Relaxed structures from a DFT study of these cases:
- tetrakis(dimethylamido)hafnium adsorbed on a full inhibitor layer of aniline (bound by aniline → C6H6N* + H*; 4.5 per nm²) on bare C54-TiSi2(001)
- the reaction Hf(NMe2)4 → C8H23HfN4* + H* (by C-H scission; Hf(NMe2)4 = tetrakis(dimethylamido)hafnium) at a full inhibitor layer of aniline (bound by aniline → C6H6N* + H*; 4.5 per nm²) on bare C54-TiSi2(001)
- the reaction [C6H6N]* + Hf(NMe2)4 → NMe2* + [C6H6N]Hf(NMe2)3 (Hf(NMe2)4 = tetrakis(dimethylamido)hafnium) at a full inhibitor layer of aniline (bound by aniline → C6H6N* + H*; 4.5 per nm²) on bare C54-TiSi2(001)
- the reaction Hf(NMe2)4 → Hf(NMe2)3* + NMe2* (Hf(NMe2)4 = tetrakis(dimethylamido)hafnium) at a full inhibitor layer of aniline (bound by aniline → C6H6N* + H*; 4.5 per nm²) on bare C54-TiSi2(001)
- tetrakis(dimethylamido)hafnium adsorbed on a full inhibitor layer of aniline (bound by aniline → C6H6N* + H*; 4.5 per nm²), less one molecule per cell, on bare C54-TiSi2(001)
- the reaction [C6H5N]H* + Hf(NMe2)4 → [C6H5N]Hf(NMe2)3* + HNMe2 (Hf(NMe2)4 = tetrakis(dimethylamido)hafnium) at a full inhibitor layer of aniline (bound by aniline → C6H6N* + H*; 4.5 per nm²), less one molecule per cell, on bare C54-TiSi2(001)
- the reaction Hf(NMe2)4 → Hf(NMe2)3* + NMe2* (Hf(NMe2)4 = tetrakis(dimethylamido)hafnium) at a full inhibitor layer of aniline (bound by aniline → C6H6N* + H*; 4.5 per nm²), less one molecule per cell, on bare C54-TiSi2(001)
- the reaction Hf(NMe2)4 → C8H23HfN4* + H* (by C-H scission; Hf(NMe2)4 = tetrakis(dimethylamido)hafnium) at a full inhibitor layer of aniline (bound by aniline → C6H6N* + H*; 4.5 per nm²), less one molecule per cell, on bare C54-TiSi2(001)

They can include metastable forms and reference structures, such as a clean host or a free molecule. Learned potentials proposed many of the starting structures, and made any amorphous part.

A slab (C50H73HfN11Si64Ti32), relaxed in r2SCAN+rVV10 with the first 48 atoms held:
231
Lattice="12.5473 0 0 -1.763 12.492 0 0 0 32.5" pbc="T T F"
Si 4.962 0.254 6
Ti 2.242 0.781 6
Si 12.07 1.307 6
Si 9.447 1.816 6
Ti 6.727 2.342 6
Si 4.008 2.869 6
Si 1.384 3.377 6
Ti 11.212 3.904 6
Si 8.493 4.43 6
Si 5.869 4.939 6
Ti 3.15 5.465 6
Si 0.43 5.992 6
Si 10.354 6.5 6
Ti 7.634 7.027 6
Si 4.915 7.553 6
Si 2.292 8.062 6
Ti -0.428 8.588 6
Si 9.4 9.115 6
Si 6.776 9.623 6
Ti 4.057 10.15 6
Si 1.338 10.676 6
Si -1.286 11.184 6
Ti 8.542 11.711 6
Si 5.822 12.238 6
Ti 0 0 8.127
Si 9.828 0.527 8.127
Si 7.204 1.035 8.127
Ti 4.485 1.562 8.127
Si 1.765 2.088 8.127
Si 11.689 2.596 8.127
Ti 8.97 3.123 8.127
Si 6.25 3.65 8.127
Si 3.627 4.158 8.127
Ti 0.907 4.684 8.127
Si 10.735 5.211 8.127
Si 8.112 5.719 8.127
Ti 5.392 6.246 8.127
Si 2.673 6.773 8.127
Si 0.049 7.281 8.127
Ti 9.877 7.808 8.127
Si 7.158 8.334 8.127
Si 4.534 8.842 8.127
Ti 1.815 9.369 8.127
Si -0.905 9.896 8.127
Si 9.019 10.404 8.127
Ti 6.299 10.931 8.127
Si 3.58 11.457 8.127
Si 0.956 11.965 8.127
Ti 3.614 7.826 10.224
Si 3.56 0.509 10.266
Si 0.913 1.075 10.277
Ti 10.746 1.562 10.267
Si 8.046 2.071 10.259
Si 5.385 2.605 10.253
Ti 2.674 3.145 10.328
Si -0.025 3.632 10.31
Si 9.879 4.173 10.271
Ti 7.172 4.684 10.301
Si 4.434 5.223 10.276
Si 1.85 5.753 10.278
Ti -0.856 6.221 10.328
Si 8.977 6.74 10.262
Si 6.302 7.291 10.284
Si 0.913 8.305 10.287
Si 10.809 8.833 10.267
Ti 8.105 9.385 10.321
Si 5.415 9.839 10.295
Si 2.727 10.412 10.261
Ti 0.032 10.928 10.25
Si 9.882 11.438 10.274
Si 7.197 11.98 10.335
Ti 4.507 12.479 10.271
Si 5.775 1.411 12.294
Si 3.199 1.708 12.338
Si 10.336 3.001 12.321
Si 7.715 3.265 12.315
Si 4.035 6.494 12.299
Si 11.136 7.627 12.317
Si 8.477 7.9 12.287
Si 3.11 9.189 12.328
Si 0.563 9.557 12.321
Si 4.828 11.066 12.314
Si -0.352 12.262 12.326
Si 11.128 0.257 12.352
Ti 4.887 3.857 12.445
Si 6.539 5.923 12.419
Si 2.288 4.545 12.47
Si -0.345 4.92 12.511
Si 7.885 10.756 12.459
Ti 8.443 0.794 12.618
Ti 0.44 2.3 12.625
Ti 9.326 5.454 12.573
Ti 1.418 7.068 12.636
Ti 5.77 8.449 12.628
Ti 10.483 10.15 12.577
Ti 2.264 11.691 12.555
H -1.025 11.497 13.529
H 5.557 11.637 13.535
H 11.819 0.958 13.575
H 6.052 4.892 13.624
H 3.351 4.043 13.663
H 7.382 10.396 13.821
H -0.607 5.206 13.974
N 0.776 2.759 14.515
N 8.942 5.494 14.505
H 9.669 8.911 14.532
N 9.994 9.876 14.484
N 2.558 11.664 14.475
N 8.772 0.749 14.57
H 0.256 3.637 14.62
N 1.477 7.125 14.592
N 5.714 8.484 14.594
H 8.332 6.291 14.68
H 3.328 12.314 14.656
H 9.664 0.303 14.78
H 2.47 7.274 14.794
H 6.031 9.428 14.825
H 4.669 6.034 14.882
H 6.647 2.307 15.019
H 10.599 3.447 14.968
H 11.369 7.063 14.966
H 2.348 0.675 15.133
H 0.242 10.528 15.152
H 10.8 12.317 15.311
C 8.035 0.826 15.738
C 1.395 2.518 15.727
C 9.056 4.768 15.68
C 9.863 10.42 15.746
C 2.287 10.983 15.654
C 9.976 3.72 15.812
C 4.98 6.5 15.809
C 0.812 6.978 15.795
C 5.52 7.797 15.778
C 2.206 1.391 15.934
C 6.916 1.667 15.852
C -0.59 6.948 15.87
C 1.01 10.464 15.914
C 10.33 11.705 16.072
H 4.263 11.28 16.447
H 8.881 8.67 16.532
H 0.604 4.309 16.637
C 3.271 10.888 16.649
H 7.537 5.908 16.697
C 1.232 3.436 16.784
C 8.259 5.102 16.789
C 9.269 9.656 16.771
H 7.521 11.917 16.795
C 8.412 0.069 16.863
C 6.212 1.748 17.045
C 10.093 3.036 17.011
H 4.404 4.819 16.998
C 4.834 5.815 17.007
C 1.538 6.869 16.994
H 2.618 6.93 16.96
C 5.878 8.387 17.007
H 6.277 9.398 17.008
H 10.809 2.225 17.089
H 5.36 2.414 17.113
H 10.241 6.752 17.129
C 11.321 6.789 17.091
C 2.817 1.188 17.16
C 0.71 9.947 17.162
H 3.424 0.306 17.315
H -0.291 9.58 17.36
C 10.262 12.17 17.377
H 12.445 0.652 17.609
C 2.967 10.349 17.888
C 7.703 0.158 18.05
C 1.872 3.236 17.995
C 8.38 4.411 17.982
C 9.3 3.374 18.103
C 9.19 10.135 18.067
C 6.595 0.996 18.151
C 2.664 2.109 18.193
C 5.208 6.405 18.21
C 0.893 6.702 18.206
C 5.725 7.698 18.198
C 1.681 9.896 18.159
C -0.495 6.656 18.267
C 9.698 11.393 18.384
H 3.739 10.297 18.648
H 1.751 3.962 18.79
H 7.742 4.678 18.817
H 8.741 9.515 18.836
H 6.262 12.062 18.904
H 9.387 2.824 19.032
H 6.035 1.062 19.076
H 3.151 1.942 19.147
H 5.093 5.869 19.144
H 1.486 6.628 19.112
H 6.007 8.178 19.129
H 1.435 9.49 19.132
H 11.54 6.527 19.213
H 9.655 11.76 19.402
H 11.848 3.828 19.47
H 4.755 3.685 19.835
H 0.812 11.88 19.761
H 1.099 0.335 19.903
H 11.231 1.5 20.22
C -0.449 4.019 20.524
H 0.321 4.794 20.538
C 0.046 12.22 20.471
H 3.097 5.568 20.6
H -0.484 11.323 20.831
H 4.821 2.252 20.869
C 4.642 3.329 20.872
H 11.196 4.436 21.001
C 11.538 1.803 21.235
N 0.01 2.83 21.201
N 3.334 3.617 21.411
H 5.438 3.802 21.468
N 2.383 0.49 21.561
C 3.103 5.038 21.565
H 11.901 0.903 21.747
H 2.408 11.863 21.7
H 10.632 2.141 21.763
Hf 1.826 2.391 22.012
H 2.134 5.226 22.047
H 3.871 5.511 22.197
C 1.566 12.201 22.326
H 1.102 11.301 22.757
H 3.741 0.296 23.152
N 1.738 2.582 24.044
H 12.22 2.22 24.174
H 3.778 3.01 24.281
C 0.529 2.42 24.823
C 2.882 2.852 24.887
H 0.296 3.324 25.407
H 0.612 1.586 25.537
H 2.731 3.754 25.5
H 3.086 2.021 25.581

A slab (C50H73HfN11Si64Ti32), relaxed in r2SCAN+rVV10 with the first 48 atoms held:
231
Lattice="12.5473 0 0 -1.763 12.492 0 0 0 32.5" pbc="T T F"
Si 4.962 0.254 6
Ti 2.242 0.781 6
Si 12.07 1.307 6
Si 9.447 1.816 6
Ti 6.727 2.342 6
Si 4.008 2.869 6
Si 1.384 3.377 6
Ti 11.212 3.904 6
Si 8.493 4.43 6
Si 5.869 4.939 6
Ti 3.15 5.465 6
Si 0.43 5.992 6
Si 10.354 6.5 6
Ti 7.634 7.027 6
Si 4.915 7.553 6
Si 2.292 8.062 6
Ti -0.428 8.588 6
Si 9.4 9.115 6
Si 6.776 9.623 6
Ti 4.057 10.15 6
Si 1.338 10.676 6
Si -1.286 11.184 6
Ti 8.542 11.711 6
Si 5.822 12.238 6
Ti 0 0 8.127
Si 9.828 0.527 8.127
Si 7.204 1.035 8.127
Ti 4.485 1.562 8.127
Si 1.765 2.088 8.127
Si 11.689 2.596 8.127
Ti 8.97 3.123 8.127
Si 6.25 3.65 8.127
Si 3.627 4.158 8.127
Ti 0.907 4.684 8.127
Si 10.735 5.211 8.127
Si 8.112 5.719 8.127
Ti 5.392 6.246 8.127
Si 2.673 6.773 8.127
Si 0.049 7.281 8.127
Ti 9.877 7.808 8.127
Si 7.158 8.334 8.127
Si 4.534 8.842 8.127
Ti 1.815 9.369 8.127
Si -0.905 9.896 8.127
Si 9.019 10.404 8.127
Ti 6.299 10.931 8.127
Si 3.58 11.457 8.127
Si 0.956 11.965 8.127
Ti 3.616 7.83 10.224
Ti 0.032 10.928 10.248
Si 3.558 0.508 10.269
Si 0.911 1.072 10.285
Ti 10.744 1.56 10.27
Si 8.044 2.068 10.261
Si 5.386 2.604 10.253
Ti 2.673 3.146 10.329
Si -0.028 3.628 10.31
Si 9.878 4.173 10.272
Ti 7.173 4.683 10.301
Si 4.437 5.223 10.272
Si 1.851 5.757 10.279
Ti -0.853 6.219 10.328
Si 8.979 6.737 10.259
Si 6.302 7.298 10.288
Si 0.913 8.308 10.291
Si 10.814 8.829 10.266
Ti 8.109 9.382 10.307
Si 5.419 9.835 10.298
Si 2.726 10.416 10.265
Si 9.884 11.437 10.276
Si 7.198 11.977 10.326
Ti 4.507 12.479 10.269
Si 5.776 1.412 12.294
Si 3.203 1.711 12.34
Si 10.334 3.001 12.325
Si 7.717 3.262 12.317
Si 4.034 6.496 12.29
Si 11.137 7.624 12.32
Si 8.479 7.903 12.279
Si 3.112 9.194 12.33
Si 0.558 9.565 12.326
Si 4.836 11.074 12.314
Si -0.346 12.252 12.332
Si 11.114 0.247 12.352
Ti 4.891 3.86 12.442
Si 6.543 5.927 12.412
Si 7.855 10.728 12.444
Si 2.293 4.551 12.472
Si -0.333 4.923 12.512
Ti 8.432 0.775 12.621
Ti 0.443 2.301 12.634
Ti 9.325 5.451 12.57
Ti 1.413 7.074 12.647
Ti 10.465 10.143 12.564
Ti 2.268 11.693 12.571
Ti 5.787 8.455 12.656
H -1.047 11.489 13.516
H 5.556 11.68 13.53
H 11.814 0.946 13.567
H 6.061 4.896 13.612
H 3.349 4.043 13.663
H 7.298 10.287 13.77
H -0.603 5.212 13.973
N 0.759 2.757 14.527
N 8.913 5.525 14.497
H 9.66 8.902 14.543
N 9.972 9.869 14.468
N 2.568 11.68 14.494
N 8.772 0.745 14.572
H 0.189 3.605 14.617
H 8.314 6.336 14.647
N 1.466 7.164 14.6
N 5.662 8.402 14.632
H 4.572 5.959 14.695
H 3.364 12.303 14.657
H 9.663 0.293 14.771
H 2.457 7.352 14.782
H 5.977 9.323 14.943
H 6.646 2.305 15.049
H 10.513 3.448 15.024
H 11.366 6.997 15.048
H 2.499 0.82 15.17
H 0.245 10.558 15.165
H 10.775 12.335 15.211
C 9.009 4.835 15.693
C 4.851 6.345 15.666
C 9.858 10.445 15.717
C 2.275 11.044 15.693
C 8.06 0.839 15.754
C 1.338 2.539 15.763
C 0.835 7.01 15.821
C 5.397 7.637 15.757
C 6.945 1.683 15.887
C 9.905 3.772 15.862
C -0.562 6.914 15.934
C 0.997 10.526 15.945
C 2.24 1.487 15.985
C 10.32 11.743 15.995
H 4.235 11.375 16.52
H 8.921 8.701 16.573
H 0.334 4.218 16.682
H 4.204 4.578 16.677
H 7.507 6.038 16.665
C 3.24 10.987 16.712
C 1.023 3.394 16.839
C 8.219 5.227 16.789
C 4.644 5.563 16.791
C 9.295 9.702 16.775
H 7.57 11.941 16.794
C 8.47 0.1 16.879
H 2.668 7.096 16.941
C 1.596 6.959 17.002
C 5.683 8.128 17.047
C 6.284 1.79 17.101
C 10.018 3.139 17.09
C 2.787 1.288 17.243
H 10.714 2.315 17.2
H 5.437 2.461 17.185
H 10.317 6.63 17.241
C 11.394 6.72 17.174
H 6.084 9.132 17.155
C 0.674 10.044 17.202
C 10.272 12.247 17.286
H 3.469 0.463 17.401
H -0.328 9.674 17.387
H -0.101 0.739 17.483
C 8.342 4.592 18.012
C 2.912 10.488 17.962
C 7.808 0.22 18.09
C 1.577 3.186 18.091
C 4.952 6.052 18.055
C 9.245 10.218 18.058
C 6.707 1.064 18.211
C 9.247 3.547 18.173
C 0.998 6.752 18.231
C 5.46 7.344 18.17
C 1.622 10.036 18.222
C 2.462 2.131 18.304
C -0.383 6.618 18.328
C 9.742 11.491 18.325
H 3.667 10.468 18.741
H 7.717 4.909 18.839
H 1.314 3.858 18.9
H 4.781 5.445 18.936
H 8.835 9.619 18.865
H 6.408 12.148 18.943
H 9.335 3.043 19.126
H 1.62 6.71 19.119
H 5.685 7.749 19.15
H 6.185 1.161 19.156
H 1.361 9.657 19.202
H 2.893 1.963 19.284
H -0.859 6.446 19.287
H 9.735 11.882 19.336
H -1.152 9.207 19.705
H 5.894 10.128 19.817
H 11.417 1.738 19.927
H 9.831 1.062 20.325
H 7.151 9.056 20.443
H -0.801 10.746 20.498
H 9.521 7.773 20.661
C -1.11 9.715 20.679
C 6.398 9.791 20.737
C 10.758 1.444 20.76
H 5.454 12.268 21.034
H 10.522 2.364 21.319
H -0.328 9.217 21.274
H 5.641 9.272 21.346
H 0.809 1.157 21.38
N 10.161 9.677 21.356
N 7.008 10.889 21.45
N 11.377 0.446 21.604
C 9.707 8.321 21.598
C 6.024 11.861 21.883
Hf 8.931 11.088 22.114
C 0.079 0.919 22.168
H 10.439 7.742 22.181
H 8.769 8.318 22.171
H 8.27 0.221 22.376
H 5.297 11.434 22.59
H 0.525 0.158 22.816
H -0.061 1.827 22.774
N 9.069 10.893 24.146
H 10.729 9.611 24.187
H 7.422 12.157 24.49
C 10.051 10.12 24.876
C 8.157 11.567 25.045
H 9.578 9.356 25.512
H 10.659 10.756 25.538
H 7.598 10.856 25.673
H 8.685 12.255 25.723

A slab (C50H73HfN11Si64Ti32), relaxed in r2SCAN+rVV10 with the first 48 atoms held:
231
Lattice="12.5473 0 0 -1.763 12.492 0 0 0 32.5" pbc="T T F"
Si 4.962 0.254 6
Ti 2.242 0.781 6
Si 12.07 1.307 6
Si 9.447 1.816 6
Ti 6.727 2.342 6
Si 4.008 2.869 6
Si 1.384 3.377 6
Ti 11.212 3.904 6
Si 8.493 4.43 6
Si 5.869 4.939 6
Ti 3.15 5.465 6
Si 0.43 5.992 6
Si 10.354 6.5 6
Ti 7.634 7.027 6
Si 4.915 7.553 6
Si 2.292 8.062 6
Ti -0.428 8.588 6
Si 9.4 9.115 6
Si 6.776 9.623 6
Ti 4.057 10.15 6
Si 1.338 10.676 6
Si -1.286 11.184 6
Ti 8.542 11.711 6
Si 5.822 12.238 6
Ti 0 0 8.127
Si 9.828 0.527 8.127
Si 7.204 1.035 8.127
Ti 4.485 1.562 8.127
Si 1.765 2.088 8.127
Si 11.689 2.596 8.127
Ti 8.97 3.123 8.127
Si 6.25 3.65 8.127
Si 3.627 4.158 8.127
Ti 0.907 4.684 8.127
Si 10.735 5.211 8.127
Si 8.112 5.719 8.127
Ti 5.392 6.246 8.127
Si 2.673 6.773 8.127
Si 0.049 7.281 8.127
Ti 9.877 7.808 8.127
Si 7.158 8.334 8.127
Si 4.534 8.842 8.127
Ti 1.815 9.369 8.127
Si -0.905 9.896 8.127
Si 9.019 10.404 8.127
Ti 6.299 10.931 8.127
Si 3.58 11.457 8.127
Si 0.956 11.965 8.127
Ti 10.765 1.593 10.246
Si 5.394 2.608 10.226
Si 4.442 5.214 10.232
Si 3.57 0.5 10.271
Si 0.915 1.068 10.281
Si 8.061 2.083 10.282
Ti 2.696 3.119 10.303
Si -0.003 3.627 10.276
Si 9.905 4.17 10.289
Ti 7.179 4.68 10.265
Si 1.846 5.723 10.276
Ti -0.853 6.221 10.271
Si 8.949 6.713 10.281
Si 6.317 7.281 10.277
Ti 3.594 7.826 10.27
Si 0.903 8.304 10.291
Si 10.787 8.8 10.295
Si 5.355 9.857 10.263
Si 2.702 10.439 10.269
Ti 0.008 10.911 10.307
Si 9.854 11.507 10.346
Si 7.209 12.068 10.298
Ti 4.525 12.476 10.253
Ti 8.075 9.399 10.479
H 7.099 9.733 12.108
Si 5.796 1.398 12.228
Si 3.268 1.733 12.335
Si 7.655 3.326 12.308
Si 4.072 6.404 12.256
Si 11.284 7.583 12.338
Si 2.969 9.222 12.332
Si 4.797 11.045 12.29
Si -0.305 12.343 12.303
Si 10.229 2.952 12.373
Ti 4.952 3.873 12.411
Si 2.394 4.485 12.416
Si -0.385 4.922 12.378
Si 6.603 5.939 12.409
Si 8.751 7.837 12.375
Si 11.075 0.662 12.507
Ti 5.701 8.439 12.543
Si 0.464 9.561 12.474
Ti 10.465 10.134 12.503
Si 8.126 11.11 12.511
Ti 0.543 2.409 12.591
Ti 9.405 5.385 12.637
Ti 1.328 6.956 12.64
Ti 2.294 11.72 12.609
Ti 8.388 0.828 12.693
H 5.84 11.519 13.375
H -1.287 11.669 13.37
H 3.461 3.981 13.639
H 6.105 4.888 13.586
H 0.03 5.8 13.637
H 11.992 1.113 13.671
H -0.478 9.929 13.748
N 8.696 10.333 14.107
H 8.176 9.454 14.175
H 5.651 2.251 14.436
N 1.009 2.848 14.501
N 5.448 8.638 14.527
H 0.868 3.845 14.649
N 9.325 5.386 14.631
N 1.922 7.008 14.555
H 2.917 7.235 14.58
N 2.686 11.803 14.556
H 4.882 0.228 14.678
N 8.186 1.27 14.653
H 4.961 9.527 14.651
H 8.663 6.134 14.842
H 11.064 3.366 14.929
H 1.701 0.283 15.011
H 9.119 1.14 15.047
H 6.266 6.132 15.033
H 1.419 9.53 15.22
C 6.062 2.244 15.438
H -0.591 6.698 15.442
C 8.598 10.983 15.362
H 10.614 11.723 15.391
C 7.375 1.771 15.649
H 6.55 10.424 15.601
C 1.455 2.317 15.691
C 10.603 3.705 15.848
C 9.673 4.758 15.809
C 1.533 6.671 15.83
C 5.544 8.026 15.761
C 2.665 11.196 15.795
C 1.762 0.956 15.859
C 6.002 6.707 15.91
C 9.678 11.655 15.932
C 1.921 10.028 16.042
C 7.393 10.903 16.076
C 0.18 6.553 16.192
H 9.315 8.152 16.204
H 4.239 2.997 16.257
C 5.249 2.668 16.477
H 3.546 6.523 16.571
H -1.246 9.033 16.605
H 5.699 0.176 16.721
H 1.362 4.207 16.701
C 1.605 3.16 16.81
C 2.499 6.466 16.838
H 4.75 9.711 16.848
C 5.157 8.71 16.932
C 3.335 11.786 16.888
C 7.835 1.834 16.98
H 11.707 2.336 17.039
C 9.121 5.168 17.039
H 8.389 5.964 17.039
C 2.168 0.473 17.094
C 10.964 3.121 17.05
C 8.916 8.558 17.137
H 8.862 1.567 17.177
H 6.355 5.068 17.227
C 6.048 6.103 17.159
H 0.625 11.911 17.203
C 9.567 12.189 17.208
C 1.787 9.544 17.335
H 7.861 8.412 17.363
C 7.282 11.422 17.351
C -0.173 6.267 17.502
H 1.2 8.653 17.504
H 12.182 0.217 17.632
C 11.089 9.312 17.64
H 11.325 6.163 17.744
C 5.709 2.653 17.789
H -1.129 10.339 17.796
H 6.328 11.368 17.863
C 8.381 12.056 17.94
C 7.022 2.247 18.021
C 2.034 2.675 18.031
N 9.669 9.182 17.954
C 2.134 6.203 18.145
C 2.321 1.322 18.186
C 9.463 4.554 18.234
C 5.243 8.113 18.177
C 3.182 11.3 18.175
C 10.406 3.533 18.257
C 5.696 6.802 18.309
H -0.893 8.659 18.307
C 2.39 10.181 18.418
C 0.789 6.105 18.495
H 5.064 2.967 18.601
H 10.039 0.103 18.878
H 2.147 3.365 18.861
H 2.912 6.064 18.888
H 7.431 2.269 19.027
H 4.911 8.671 19.044
H 3.67 11.823 18.991
H 2.688 0.933 19.129
H 10.701 3.066 19.191
H 8.986 4.881 19.152
H 5.733 6.32 19.28
H 2.259 9.793 19.422
H 0.495 5.873 19.513
H -0.907 11.468 19.734
H 8.987 7.222 19.792
H 0.355 0.658 19.922
H 10.709 6.834 19.854
Hf 9.073 10.102 19.936
H 5.322 10.552 20.121
H 6.62 11.746 20.113
C 9.883 7.284 20.42
C -1.379 12.176 20.427
C 6.24 10.864 20.635
N 7.223 9.795 20.674
N 10.17 8.657 20.796
N 9.848 11.73 20.824
H 5.806 8.271 21.044
H -0.31 8.362 21.113
H 10.856 1.165 21.252
H 9.704 6.657 21.305
H -0.707 12.269 21.293
H 7.474 7.873 21.487
C 6.738 8.676 21.459
C -1.2 8.744 21.634
C 10.974 0.176 21.722
H 5.962 11.181 21.651
H -1.017 9.778 21.924
H 8.225 12.312 22.022
H 11.225 8.148 22.549
H 6.532 8.982 22.494
H 11.57 0.321 22.634

A slab (C50H73HfN11Si64Ti32), relaxed in r2SCAN+rVV10 with the first 48 atoms held:
231
Lattice="12.5473 0 0 -1.763 12.492 0 0 0 32.5" pbc="T T F"
Si 4.962 0.254 6
Ti 2.242 0.781 6
Si 12.07 1.307 6
Si 9.447 1.816 6
Ti 6.727 2.342 6
Si 4.008 2.869 6
Si 1.384 3.377 6
Ti 11.212 3.904 6
Si 8.493 4.43 6
Si 5.869 4.939 6
Ti 3.15 5.465 6
Si 0.43 5.992 6
Si 10.354 6.5 6
Ti 7.634 7.027 6
Si 4.915 7.553 6
Si 2.292 8.062 6
Ti -0.428 8.588 6
Si 9.4 9.115 6
Si 6.776 9.623 6
Ti 4.057 10.15 6
Si 1.338 10.676 6
Si -1.286 11.184 6
Ti 8.542 11.711 6
Si 5.822 12.238 6
Ti 0 0 8.127
Si 9.828 0.527 8.127
Si 7.204 1.035 8.127
Ti 4.485 1.562 8.127
Si 1.765 2.088 8.127
Si 11.689 2.596 8.127
Ti 8.97 3.123 8.127
Si 6.25 3.65 8.127
Si 3.627 4.158 8.127
Ti 0.907 4.684 8.127
Si 10.735 5.211 8.127
Si 8.112 5.719 8.127
Ti 5.392 6.246 8.127
Si 2.673 6.773 8.127
Si 0.049 7.281 8.127
Ti 9.877 7.808 8.127
Si 7.158 8.334 8.127
Si 4.534 8.842 8.127
Ti 1.815 9.369 8.127
Si -0.905 9.896 8.127
Si 9.019 10.404 8.127
Ti 6.299 10.931 8.127
Si 3.58 11.457 8.127
Si 0.956 11.965 8.127
Ti 10.765 1.592 10.247
Si 5.394 2.607 10.226
Si 4.442 5.213 10.231
Si 3.569 0.5 10.271
Si 0.914 1.067 10.282
Si 8.06 2.082 10.283
Ti 2.695 3.118 10.303
Si -0.003 3.627 10.275
Si 9.905 4.17 10.289
Ti 7.18 4.68 10.265
Si 1.847 5.722 10.276
Ti -0.852 6.221 10.272
Si 8.949 6.713 10.281
Si 6.318 7.28 10.277
Ti 3.594 7.827 10.269
Si 0.904 8.304 10.291
Si 10.787 8.799 10.294
Si 5.354 9.856 10.263
Si 2.702 10.438 10.269
Ti 0.008 10.91 10.307
Si 9.854 11.507 10.346
Si 7.208 12.068 10.298
Ti 4.525 12.475 10.253
Ti 8.075 9.399 10.478
H 7.097 9.734 12.105
Si 5.797 1.397 12.228
Si 3.271 1.732 12.334
Si 7.657 3.327 12.309
Si 4.072 6.403 12.253
Si 11.284 7.583 12.337
Si 2.971 9.221 12.331
Si 4.798 11.046 12.291
Si -0.305 12.342 12.304
Si 10.23 2.954 12.373
Ti 4.953 3.874 12.41
Si 2.393 4.483 12.417
Si -0.379 4.92 12.379
Si 6.605 5.938 12.409
Si 8.753 7.839 12.374
Si 11.072 0.666 12.51
Ti 5.703 8.439 12.542
Si 0.464 9.558 12.473
Ti 10.466 10.131 12.501
Si 8.129 11.111 12.508
Ti 0.543 2.408 12.593
Ti 9.406 5.387 12.637
Ti 1.329 6.956 12.639
Ti 2.291 11.718 12.609
Ti 8.386 0.828 12.694
H 5.832 11.521 13.383
H -1.288 11.668 13.369
H 3.461 3.987 13.64
H 6.103 4.886 13.585
H 0.029 5.802 13.638
H 11.995 1.111 13.671
H -0.483 9.93 13.746
N 8.692 10.332 14.104
H 8.164 9.457 14.174
H 5.65 2.25 14.434
N 1.01 2.844 14.503
N 5.456 8.638 14.526
N 9.33 5.39 14.632
N 1.931 7.005 14.551
H 2.926 7.229 14.575
N 2.688 11.803 14.555
H 4.879 0.231 14.677
N 8.186 1.276 14.655
H 0.871 3.841 14.652
H 4.964 9.523 14.651
H 8.675 6.143 14.845
H 11.056 3.359 14.921
H 1.71 0.279 15.008
H 9.12 1.153 15.049
H 6.292 6.137 15.026
H 1.431 9.525 15.222
C 6.059 2.245 15.436
H -0.58 6.708 15.45
C 8.597 10.985 15.358
H 10.616 11.715 15.382
C 7.373 1.777 15.649
H 6.546 10.437 15.601
C 1.454 2.311 15.693
C 10.604 3.703 15.842
C 9.683 4.764 15.808
C 1.546 6.667 15.828
C 5.557 8.025 15.759
C 2.672 11.194 15.793
C 1.766 0.951 15.858
C 6.024 6.708 15.905
C 9.681 11.653 15.925
C 1.934 10.024 16.042
C 7.393 10.912 16.074
C 0.194 6.557 16.197
H 9.326 8.159 16.203
H 4.234 2.998 16.251
C 5.245 2.671 16.474
H 3.562 6.505 16.558
H -1.236 9.049 16.608
H 5.704 0.179 16.716
H 1.349 4.197 16.709
C 1.599 3.151 16.815
C 2.516 6.455 16.83
H 4.754 9.703 16.849
C 5.167 8.704 16.931
C 3.344 11.786 16.884
C 7.833 1.845 16.98
H 11.701 2.323 17.026
C 10.967 3.115 17.042
C 9.143 5.178 17.043
H 8.419 5.982 17.047
C 2.171 0.466 17.093
C 8.924 8.567 17.134
H 8.86 1.581 17.18
H 6.387 5.067 17.217
C 6.074 6.101 17.152
H 0.633 11.904 17.198
C 9.573 12.191 17.2
C 1.804 9.54 17.336
C 7.286 11.435 17.348
H 7.868 8.421 17.357
C -0.154 6.271 17.508
H 1.219 8.648 17.506
H 12.191 0.217 17.621
C 11.096 9.319 17.645
C 5.704 2.661 17.786
H 11.344 6.174 17.756
H -1.12 10.344 17.811
H 6.332 11.384 17.861
C 8.388 12.065 17.933
C 7.018 2.26 18.019
C 2.026 2.663 18.036
N 9.674 9.191 17.953
C 2.156 6.192 18.138
C 2.32 1.312 18.187
C 9.487 4.562 18.235
C 5.257 8.104 18.175
C 3.195 11.3 18.172
C 10.42 3.532 18.252
C 5.717 6.796 18.304
H -0.89 8.66 18.309
C 2.407 10.18 18.416
C 0.812 6.102 18.495
H 5.058 2.977 18.596
H 10.05 0.112 18.871
H 2.131 3.351 18.869
H 2.937 6.046 18.877
H 7.427 2.287 19.025
H 4.921 8.658 19.043
H 3.684 11.826 18.986
H 2.685 0.921 19.13
H 10.717 3.061 19.184
H 9.02 4.894 19.157
H 5.758 6.311 19.273
H 2.279 9.792 19.421
H 0.521 5.871 19.515
H -0.939 11.544 19.711
H 9.032 7.233 19.782
H 0.284 0.719 19.917
H 10.753 6.851 19.889
Hf 9.078 10.113 19.935
H 5.326 10.546 20.111
H 6.621 11.746 20.112
C 9.912 7.304 20.432
C -1.419 12.234 20.415
C 6.242 10.86 20.63
N 7.229 9.795 20.668
N 10.186 8.68 20.802
N 9.826 11.752 20.827
H 5.82 8.264 21.038
H -0.301 8.39 21.16
H 10.788 1.159 21.297
H 9.713 6.684 21.317
H -0.738 12.339 21.272
H 7.489 7.873 21.476
C 6.751 8.673 21.452
H 5.959 11.174 21.645
C -1.199 8.783 21.659
C 10.945 0.168 21.75
H -1.019 9.822 21.931
H 8.213 12.27 22.066
H 6.545 8.976 22.488
H 11.21 8.205 22.583
H 11.557 0.318 22.65
